Relaxed structures: Ca2SCl2

In Ca2SCl2, a fraction x of the S atoms was replaced by O. Every composition used one cell of 15 atoms with 3 of these sites, and the atoms and the lattice relaxed.

Ca2SCl2 (P-3m1), relaxed in rVV10 (our DFT code):
{"group": "P-3m1", "cell": {"a": 4.075, "c": 8.89}, "sites": [["Ca", "2d", "1/3", "2/3", 0.1852], ["Cl", "2d", "1/3", "2/3", 0.6569], ["S", "1a", 0, 0, 0]]}

Ca2SCl2 (P-3m1), relaxed in r2SCAN+D3(BJ) (our DFT code):
{"group": "P-3m1", "cell": {"a": 4.049, "c": 8.939}, "sites": [["Ca", "2d", "1/3", "2/3", 0.817], ["Cl", "2d", "1/3", "2/3", 0.3391], ["S", "1a", 0, 0, 0]]}

Ca2SCl2 (P-3m1), relaxed in PBEsol+D3 (SIESTA):
{"group": "P-3m1", "cell": {"a": 4.02, "c": 8.641}, "sites": [["Ca", "2d", "1/3", "2/3", 0.8126], ["Cl", "2d", "1/3", "2/3", 0.3468], ["S", "1a", 0, 0, 0]]}

Ca6S2OCl6 (P-31m), relaxed in rVV10 (our DFT code):
{"group": "P-31m", "cell": {"a": 6.867, "c": 8.89}, "sites": [["Ca", "6k", 0, 0.312, 0.1726], ["Cl", "6k", 0, 0.3415, 0.6616], ["O", "1a", 0, 0, 0], ["S", "2c", "1/3", "2/3", 0]]}

Ca6S2OCl6 (P-31m), relaxed in r2SCAN+D3(BJ) (our DFT code):
{"group": "P-31m", "cell": {"a": 6.822, "c": 8.922}, "sites": [["Ca", "6k", 0, 0.3116, 0.1706], ["Cl", "6k", 0, 0.3418, 0.6654], ["O", "1a", 0, 0, 0], ["S", "2c", "1/3", "2/3", 0]]}

Ca6S2OCl6 (P-31m), relaxed in PBEsol+D3 (SIESTA):
{"group": "P-31m", "cell": {"a": 6.763, "c": 8.656}, "sites": [["Ca", "6k", 0, 0.3105, 0.1739], ["Cl", "6k", 0, 0.3432, 0.658], ["O", "1a", 0, 0, 0], ["S", "2c", "1/3", "2/3", 0]]}

Ca6SO2Cl6 (P-31m), relaxed in rVV10 (our DFT code):
{"group": "P-31m", "cell": {"a": 6.646, "c": 8.897}, "sites": [["Ca", "6k", 0, 0.3559, 0.1614], ["Cl", "6k", 0, 0.3228, 0.6653], ["O", "2c", "1/3", "2/3", 0], ["S", "1a", 0, 0, 0]]}

Ca6SO2Cl6 (P-31m), relaxed in PBEsol+D3 (SIESTA):
{"group": "P-31m", "cell": {"a": 6.529, "c": 8.687}, "sites": [["Ca", "6k", 0, 0.3575, 0.1619], ["Cl", "6k", 0, 0.3211, 0.6617], ["O", "2c", "1/3", "2/3", 0], ["S", "1a", 0, 0, 0]]}

Ca2OCl2 (P-3m1), relaxed in HSE06+D3 (VASP):
{"group": "P-3m1", "cell": {"a": 3.697, "c": 9.053}, "sites": [["Ca", "2d", "1/3", "2/3", 0.1466], ["Cl", "2d", "1/3", "2/3", 0.6783], ["O", "1a", 0, 0, 0]]}

Ca2OCl2 (P-3m1), relaxed in rVV10 (our DFT code):
{"group": "P-3m1", "cell": {"a": 3.708, "c": 8.869}, "sites": [["Ca", "2d", "1/3", "2/3", 0.8491], ["Cl", "2d", "1/3", "2/3", 0.3313], ["O", "1a", 0, 0, 0]]}

Ca2OCl2 (P-3m1), relaxed in r2SCAN+D3(BJ) (our DFT code):
{"group": "P-3m1", "cell": {"a": 3.68, "c": 8.85}, "sites": [["Ca", "2d", "1/3", "2/3", 0.8508], ["Cl", "2d", "1/3", "2/3", 0.3287], ["O", "1a", 0, 0, 0]]}

Ca2OCl2 (P-3m1), relaxed in PBEsol+D3 (SIESTA):
{"group": "P-3m1", "cell": {"a": 3.636, "c": 8.677}, "sites": [["Ca", "2d", "1/3", "2/3", 0.1511], ["Cl", "2d", "1/3", "2/3", 0.6649], ["O", "1a", 0, 0, 0]]}
